Relaxed structures: Fm-3m ScB12(110) on P-6m2 WC(10-10)

2 cells of ScB12(110) on 9 of WC(10-10), with [1-12] along [1-210]; the film is strained by −0.5% and −3.8% in the plane and +0.8% along its normal. The learned potential PET-MAD placed the film on the substrate, for up to three pairs of terminations. DFT then relaxed up to 6 Å on each side of the interface, with the rest of the substrate held and the rest of the film rigid, and the same atoms of each slab alone.

The interface (96 B, 45 C, 8 Sc and 45 W atoms), relaxed in r2SCAN+rVV10:
194
Lattice="0 8.7147 0 -8.4986 -2.9049 0 0 0 35.84" pbc="T T F"
W -5.668 0 7.093
W -2.835 0 7.093
W -0.002 0 7.093
W -5.668 2.904 7.093
W -2.835 2.904 7.093
W -0.002 2.905 7.093
W -5.668 5.809 7.093
W -2.835 5.809 7.093
W -0.002 5.809 7.093
C -7.086 -1.453 7.819
C -4.253 -1.453 7.819
C -7.086 1.452 7.819
C -4.253 1.452 7.819
C -1.42 1.452 7.819
C -7.086 4.357 7.819
C -4.253 4.357 7.819
C -1.42 4.357 7.819
C -1.42 7.262 7.819
W -5.667 -1.452 9.524
W -5.667 1.452 9.524
W -2.834 1.452 9.524
W -0.002 1.452 9.524
W -5.667 4.357 9.524
W -2.834 4.357 9.524
W -0.002 4.357 9.524
W -2.834 7.262 9.524
W -0.002 7.262 9.524
C -7.087 0 10.38
C -4.254 0 10.38
C -1.421 0 10.38
C -7.087 2.905 10.38
C -4.254 2.905 10.38
C -1.421 2.905 10.38
C -7.087 5.81 10.38
C -4.254 5.81 10.38
C -1.421 5.81 10.38
W -5.666 0 12.054
W -2.833 0 12.054
W 0 0 12.054
W -5.666 2.905 12.054
W -2.833 2.905 12.054
W 0 2.905 12.054
W -5.666 5.81 12.054
W -2.833 5.81 12.054
W 0 5.81 12.054
C -7.082 -1.452 12.893
C -4.249 -1.452 12.893
C -7.082 1.452 12.893
C -4.249 1.452 12.893
C -1.416 1.452 12.893
C -7.082 4.357 12.893
C -4.249 4.357 12.893
C -1.416 4.357 12.893
C -1.416 7.262 12.893
W -5.663 -1.45 14.563
W -5.668 1.454 14.557
W -2.831 1.453 14.577
W -0.002 1.459 14.576
W -5.662 4.363 14.554
W -2.831 4.358 14.579
W -0.007 4.353 14.573
W -2.831 7.266 14.573
W -0.001 7.263 14.557
C -7.103 -0.006 15.414
C -4.254 -0.001 15.397
C -1.419 0.004 15.421
C -7.085 2.902 15.377
C -4.241 2.915 15.392
C -1.418 2.907 15.441
C -7.073 5.804 15.386
C -4.241 5.808 15.423
C -1.412 5.817 15.408
W -5.677 -0.037 17.028
W -8.475 2.909 17.049
W -5.677 2.864 17.017
W -8.471 5.764 17.047
W -2.841 0.017 17.091
W -2.853 2.939 17.102
W -0.023 2.879 17.123
W -5.678 5.771 17.062
W -2.821 5.847 17.09
C -7.025 4.344 17.734
C -7.155 -1.503 17.793
C -4.298 -1.422 17.823
C -7.031 1.429 17.785
C -4.293 1.453 17.759
C -1.399 4.462 17.84
C -1.371 7.296 17.843
C -1.533 1.427 17.987
C -4.2 4.369 17.967
B -4.78 1.846 19.197
B -7.662 -1.721 19.272
B -6.54 1.836 19.26
B -5.107 4.696 19.309
B -0.895 7.636 19.312
B -4.608 -1.168 19.364
B -2.008 0.51 19.449
B -0.84 1.863 19.403
B -3.721 3.531 19.368
B -1.185 4.822 19.401
B -0.432 0.336 20.149
B -5.28 0.388 20.095
B -8.01 1.978 20.118
B -6.315 -1.288 20.174
B -3.503 -0.166 20.203
B -5.237 3.233 20.178
B -0.711 3.349 20.169
B -5.106 6.16 20.179
B -0.607 6.248 20.327
B -2.333 4.034 20.385
B -2.26 5.762 20.678
B -3.601 6.818 20.697
Sc -7.051 4.84 21.076
B -6.575 0.052 21.206
Sc -3.15 1.968 21.277
B -8.047 0.878 21.418
B -8.036 2.589 21.784
B -1.139 3.242 21.85
B -3.566 -0.452 21.933
B -0.563 0.251 21.922
B -5.055 0.498 21.937
B -5.126 3.337 21.89
B -5.005 6.269 21.904
B -6.434 -1.428 22.032
B -1.158 6.113 22.043
B -2.296 4.558 22.052
B -2.179 0.123 22.729
B -1.042 1.759 22.694
B -6.595 2.908 22.745
B -5.144 1.883 22.835
B -3.678 3.929 22.848
B -0.71 4.627 22.822
B -5.106 4.868 22.785
B -7.863 -1.844 22.873
B -4.95 -1.001 22.855
B -1.012 7.571 22.9
B -7.944 5.26 23.521
B -3.641 2.369 23.659
B -6.523 4.36 23.684
Sc -7.037 0.421 23.802
B -2.282 1.424 23.801
Sc -2.977 6.193 23.864
B -0.766 1.953 24.549
B -5.015 4.858 24.549
B -7.913 -2.049 24.613
B -5.116 -0.988 24.555
B -2.263 -0.14 24.551
B -4.996 1.911 24.614
B -6.512 2.764 24.551
B -3.664 3.761 24.613
B -0.867 4.822 24.555
B -0.747 7.721 24.614
B -6.5 -1.612 25.409
B -3.611 -0.641 25.43
B -4.957 0.486 25.447
B -7.86 2.264 25.43
B -2.25 4.198 25.409
B -0.707 6.296 25.447
B -0.955 0.535 25.498
B -0.731 3.32 25.483
B -5.204 3.44 25.498
B -4.981 6.225 25.483
Sc -2.978 1.847 26.134
Sc -7.227 4.752 26.134
B -7.732 0.788 26.323
B -3.483 6.597 26.323
B -6.336 -0.14 26.379
B -2.087 5.67 26.379
B -6.476 -1.755 27.142
B -2.227 4.054 27.142
B -4.876 0.555 27.191
B -1.069 0.644 27.235
B -5.318 3.549 27.235
B -0.627 6.365 27.191
B -3.664 -0.761 27.341
B -7.914 2.144 27.341
B -0.549 3.41 27.375
B -4.799 6.315 27.375
B -5.3 -0.864 27.925
B -1.05 4.946 27.925
B -7.943 -2.186 27.995
B -3.694 3.624 27.995
B -4.936 2.021 28.107
B -0.687 7.831 28.107
B -2.265 -0.233 28.165
B -6.515 2.672 28.165
B -0.531 1.956 28.294
B -4.78 4.86 28.294
Sc -7.033 0.341 28.668
B -2.011 1.351 28.676
B -3.433 2.075 28.715
B -6.26 4.256 28.676
B -7.682 4.98 28.715
Sc -2.784 6.151 28.668

The strained slab of Fm-3m ScB12(110) alone (96 B and 8 Sc atoms), relaxed in r2SCAN+rVV10:
104
Lattice="0 8.7147 0 -8.4986 -2.9049 0 0 0 23.04" pbc="T T F"
B -6.283 3.159 6.749
B -8.193 -0.72 6.78
B -0.864 1.034 6.836
B -5.162 4.478 6.812
B -5.594 1.779 6.913
B -7.817 -2.218 7.053
B -4.721 -1.194 7.081
B -3.617 3.863 7.112
B -0.877 5.19 7.125
B -0.25 3.627 7.421
B -5.323 0.304 7.543
B -5.119 6.027 7.515
B -6.48 -1.238 7.552
B -7.72 2.397 7.584
B -1.991 0.27 7.695
B -2.026 4.119 7.696
B -0.448 8.268 7.683
B -4.891 3.105 7.837
B -3.612 -0.238 7.945
B -0.489 6.567 7.972
B -2.119 5.834 8.189
B -3.593 6.73 8.178
Sc -6.797 4.682 8.606
Sc -2.973 2.054 8.77
B -6.438 -0.033 8.891
B -7.788 1.026 8.875
B -0.905 3.304 9.163
B -6.566 -1.678 9.327
B -1.107 0.298 9.335
B -4.808 0.434 9.308
B -7.85 2.661 9.365
B -4.901 6.274 9.436
B -4.884 3.309 9.515
B -2.111 4.548 9.508
B -3.736 -0.914 9.605
B -1.029 6.136 9.614
B -7.991 -2.191 10.126
B -0.838 1.871 10.152
B -0.523 4.633 10.25
B -5.316 -0.941 10.258
B -5.011 1.802 10.313
B -6.406 2.875 10.294
B -4.955 4.849 10.326
B -2.368 -0.258 10.387
B -3.497 3.944 10.37
B -0.856 7.609 10.389
B -2.212 1.379 11.144
B -3.567 2.348 11.132
B -6.407 4.312 11.238
B -7.826 5.186 11.166
Sc -7.074 0.424 11.415
Sc -2.894 6.155 11.44
B -7.878 -2.065 12.122
B -5.081 -1.004 12.064
B -2.228 -0.156 12.06
B -4.961 1.895 12.124
B -0.731 1.937 12.059
B -6.477 2.748 12.06
B -3.628 3.745 12.122
B -4.98 4.842 12.059
B -0.832 4.806 12.064
B -0.711 7.704 12.124
B -6.464 -1.628 12.918
B -3.575 -0.657 12.94
B -7.825 2.248 12.94
B -2.215 4.182 12.918
B -4.921 0.47 12.957
B -0.919 0.519 13.007
B -0.696 3.304 12.992
B -5.169 3.424 13.007
B -4.945 6.209 12.992
B -0.672 6.28 12.957
Sc -2.943 1.831 13.643
Sc -7.192 4.736 13.643
B -7.697 0.772 13.832
B -3.448 6.581 13.832
B -6.301 -0.156 13.888
B -2.051 5.654 13.888
B -6.441 -1.771 14.652
B -4.841 0.539 14.7
B -1.034 0.628 14.745
B -5.283 3.533 14.745
B -2.191 4.038 14.652
B -0.591 6.349 14.7
B -3.629 -0.777 14.85
B -7.878 2.128 14.85
B -0.514 3.394 14.884
B -4.763 6.299 14.884
B -5.264 -0.879 15.434
B -1.015 4.93 15.434
B -7.908 -2.202 15.504
B -3.659 3.608 15.504
B -4.901 2.005 15.617
B -0.651 7.815 15.617
B -2.23 -0.249 15.674
B -6.479 2.656 15.674
B -0.496 1.94 15.804
B -4.745 4.845 15.804
Sc -6.998 0.325 16.177
B -1.975 1.335 16.185
B -3.397 2.059 16.224
B -6.225 4.24 16.185
B -7.647 4.964 16.224
Sc -2.749 6.135 16.177

The interface (96 B, 45 C, 8 Sc and 45 W atoms), relaxed in r2SCAN+rVV10:
194
Lattice="0 8.7147 0 -8.4986 -2.9049 0 0 0 35.84" pbc="T T F"
W -5.668 0 6.871
W -2.835 0 6.871
W -0.002 0 6.871
W -5.668 2.904 6.871
W -2.835 2.904 6.871
W -0.002 2.905 6.871
W -5.668 5.809 6.871
W -2.835 5.809 6.871
W -0.002 5.809 6.871
C -7.086 -1.453 7.597
C -4.253 -1.453 7.597
C -7.086 1.452 7.597
C -4.253 1.452 7.597
C -1.42 1.452 7.597
C -7.086 4.357 7.597
C -4.253 4.357 7.597
C -1.42 4.357 7.597
C -1.42 7.262 7.597
W -5.667 -1.452 9.302
W -5.667 1.452 9.302
W -2.834 1.452 9.302
W -0.002 1.452 9.302
W -5.667 4.357 9.302
W -2.834 4.357 9.302
W -0.002 4.357 9.302
W -2.834 7.262 9.302
W -0.002 7.262 9.302
C -7.087 0 10.158
C -4.254 0 10.158
C -1.421 0 10.158
C -7.087 2.905 10.158
C -4.254 2.905 10.158
C -1.421 2.905 10.158
C -7.087 5.81 10.158
C -4.254 5.81 10.158
C -1.421 5.81 10.158
W -5.666 0 11.832
W -2.833 0 11.832
W 0 0 11.832
W -5.666 2.905 11.832
W -2.833 2.905 11.832
W 0 2.905 11.832
W -5.666 5.81 11.832
W -2.833 5.81 11.832
W 0 5.81 11.832
C -7.082 -1.452 12.67
C -4.249 -1.452 12.67
C -7.082 1.452 12.67
C -4.249 1.452 12.67
C -1.416 1.452 12.67
C -7.082 4.357 12.67
C -4.249 4.357 12.67
C -1.416 4.357 12.67
C -1.416 7.262 12.67
W -5.665 -1.453 14.349
W -5.665 1.457 14.329
W -2.825 4.346 14.337
W -5.665 4.358 14.333
W -0.007 7.265 14.347
W -8.496 -1.45 14.363
W -8.497 1.45 14.354
W -2.828 1.453 14.354
W -2.834 7.264 14.355
C -7.081 -0.001 15.181
C -4.236 0.006 15.191
C -1.434 0.005 15.21
C -7.095 2.914 15.169
C -4.235 2.903 15.176
C -1.39 2.894 15.227
C -7.08 5.812 15.176
C -4.254 5.799 15.183
C -1.417 5.81 15.176
W -5.627 0.07 16.819
W -5.654 2.925 16.808
W -2.845 5.754 16.826
W -8.472 -0.007 16.936
W -2.843 0.034 16.913
W -2.826 2.9 16.873
W -5.649 5.763 16.857
W -0.005 5.832 16.875
W -0.009 8.697 16.854
C -7.062 1.448 17.51
C -6.897 -1.426 17.607
C -4.257 1.538 17.607
C -4.236 4.29 17.587
C -7.145 4.428 17.579
C -1.371 4.382 17.621
C -1.599 7.215 17.619
C -4.225 7.254 17.87
C -1.371 1.423 18.103
B -5.639 -1.28 18.634
B -2.842 7.037 18.695
B -7.515 1.371 18.963
B -0.686 4.724 18.972
Sc -7.89 -2.367 19.427
Sc -4.226 3.058 19.511
B -1.674 1.564 19.868
B -3.223 5.778 20.18
B -2.099 7.275 20.25
B -5.964 -1.002 20.266
B -7.444 0.085 20.326
B -4.844 0.639 20.281
B -6.281 1.575 20.257
B -1.826 4.713 20.258
B -0.653 6.134 20.281
B -6.341 4.721 20.351
B -1.956 0.089 20.932
B -3.308 1.136 20.881
B -1.922 3.14 20.866
B -4.675 5.172 20.933
B -0.396 2.348 20.984
B -6.204 3.072 21.044
B -7.709 3.907 20.98
B -6.012 6.228 21.136
B -6.114 0.277 21.338
B -1.974 6.005 21.327
B -0.431 0.688 21.596
B -7.524 5.536 21.668
B -3.315 2.648 21.8
B -4.694 3.602 21.786
Sc -3.996 -1.257 22.008
Sc -8.228 1.673 22.091
B -3.275 1.133 22.73
B -1.843 3.152 22.706
B -1.675 0.3 22.791
B -0.487 1.978 22.807
B -7.573 4.092 22.813
B -4.755 4.974 22.834
B -6.013 3.177 22.861
B -6.197 6.052 22.872
B -6.179 0.239 22.975
B -1.98 6.105 22.965
B -7.629 -0.389 23.699
B -4.62 0.652 23.687
B -1.944 1.735 23.733
B -6.001 1.769 23.745
B -1.841 4.514 23.717
B -3.379 5.419 23.713
B -0.408 6.485 23.714
B -1.753 7.62 23.729
B -6.149 -1.305 23.808
B -6.212 4.629 23.789
Sc -8.199 -2.739 24.619
B -4.633 -0.83 24.619
B -7.513 1.163 24.619
Sc -3.95 3.071 24.619
B -0.383 4.98 24.619
B -3.264 6.973 24.619
B -7.551 -0.515 25.42
B -6 1.793 25.445
B -3.302 5.295 25.42
B -1.75 7.603 25.445
B -4.643 0.677 25.51
B -1.934 1.735 25.523
B -6.184 4.64 25.523
B -0.394 6.487 25.51
B -5.993 -1.318 25.572
B -1.744 4.492 25.572
B -6.25 0.303 26.153
B -2.001 6.113 26.153
B -1.675 0.27 26.427
B -3.29 1.183 26.441
B -0.439 1.852 26.362
B -5.924 3.175 26.427
B -7.539 4.088 26.441
B -4.689 4.757 26.362
B -1.688 3.145 26.638
B -5.937 6.05 26.638
Sc -3.956 -1.175 27.211
Sc -8.205 1.73 27.211
B -6.156 0.277 27.697
B -0.446 0.648 27.692
B -3.213 2.632 27.671
B -4.695 3.553 27.692
B -7.462 5.536 27.671
B -1.907 6.087 27.697
B -0.393 2.399 28.102
B -4.642 5.304 28.102
B -3.385 0.964 28.251
B -7.634 3.869 28.251
B -1.917 0.012 28.37
B -6.166 2.917 28.37
B -1.817 3.385 28.471
B -6.066 6.29 28.471
B -7.492 0.03 28.818
B -1.928 1.736 28.762
B -6.178 4.641 28.762
B -3.243 5.84 28.818
B -4.827 0.475 28.879
B -0.578 6.284 28.879
B -5.921 -0.726 29.047
B -1.672 5.084 29.047
B -6.398 1.201 29.095
B -2.149 7.011 29.095

The strained slab of Fm-3m ScB12(110) alone (96 B and 8 Sc atoms), relaxed in r2SCAN+rVV10:
104
Lattice="0 8.7147 0 -8.4986 -2.9049 0 0 0 23.04" pbc="T T F"
Sc -0.009 0.086 6.695
Sc -4.26 2.992 6.695
B -5.073 -0.942 6.797
B -7.852 1.398 6.774
B -0.823 4.868 6.796
B -3.602 7.208 6.774
B -6.561 -1.494 7.178
B -2.311 4.316 7.177
B -4.809 0.667 7.292
B -0.56 6.477 7.293
B -6.383 1.306 7.388
B -1.746 1.301 7.398
B -5.997 4.207 7.398
B -2.134 7.115 7.389
B -7.616 -0.23 7.541
B -3.367 5.579 7.54
B -3.372 1.201 8.084
B -2.255 2.83 8.069
B -7.622 4.105 8.085
B -6.504 5.736 8.07
B -6.018 -0.201 8.239
B -1.769 5.609 8.239
B -2.196 -0.089 8.277
B -0.606 2.195 8.328
B -6.444 2.816 8.277
B -4.855 5.099 8.327
B -0.698 0.554 8.968
B -4.947 3.459 8.97
B -3.556 2.531 9.128
B -7.806 5.437 9.127
Sc -8.355 1.45 9.334
Sc -4.106 7.259 9.334
B -2.038 2.936 9.945
B -6.289 5.84 9.947
B -6.156 -0.089 9.98
B -2.031 -0.02 10.02
B -3.453 1.005 9.974
B -6.281 2.884 10.02
B -7.702 3.911 9.975
B -1.907 5.721 9.98
B -0.595 1.955 10.056
B -4.845 4.861 10.055
B -7.671 -0.51 10.843
B -3.421 5.3 10.843
B -6.268 -1.544 10.947
B -4.77 0.488 10.889
B -6.23 1.458 10.858
B -2.018 4.266 10.947
B -0.521 6.298 10.889
B -1.98 7.268 10.858
B -2.011 1.46 10.952
B -6.259 4.364 10.953
B -4.776 -1.036 11.797
B -7.656 0.956 11.797
Sc -4.093 2.865 11.797
B -0.526 4.774 11.797
Sc -8.342 5.769 11.797
B -3.407 6.766 11.797
B -7.694 -0.721 12.597
B -6.143 1.587 12.622
B -3.445 5.088 12.597
B -1.893 7.397 12.622
B -6.136 -1.524 12.75
B -4.786 0.471 12.688
B -2.077 1.529 12.701
B -1.886 4.286 12.75
B -6.326 4.434 12.701
B -0.536 6.28 12.688
B -6.393 0.097 13.331
B -2.144 5.906 13.331
B -0.582 1.646 13.54
B -4.832 4.551 13.54
B -1.818 0.064 13.604
B -3.432 0.976 13.619
B -6.067 2.969 13.604
B -7.682 3.881 13.619
B -1.831 2.939 13.816
B -6.08 5.844 13.816
Sc -4.099 -1.381 14.389
Sc -8.348 1.523 14.389
B -3.356 2.425 14.849
B -7.605 5.33 14.849
B -6.299 0.071 14.874
B -0.589 0.442 14.869
B -4.838 3.347 14.869
B -2.049 5.88 14.874
B -0.535 2.193 15.28
B -4.785 5.098 15.28
B -3.528 0.757 15.428
B -7.777 3.662 15.428
B -2.059 -0.194 15.548
B -6.309 2.711 15.548
B -1.96 3.178 15.649
B -6.209 6.083 15.649
B -2.071 1.53 15.94
B -6.321 4.435 15.94
B -7.635 -0.176 15.996
B -3.386 5.634 15.996
B -4.97 0.268 16.057
B -0.721 6.078 16.057
B -6.064 -0.932 16.225
B -1.815 4.878 16.225
B -6.541 0.994 16.272
B -2.292 6.804 16.272
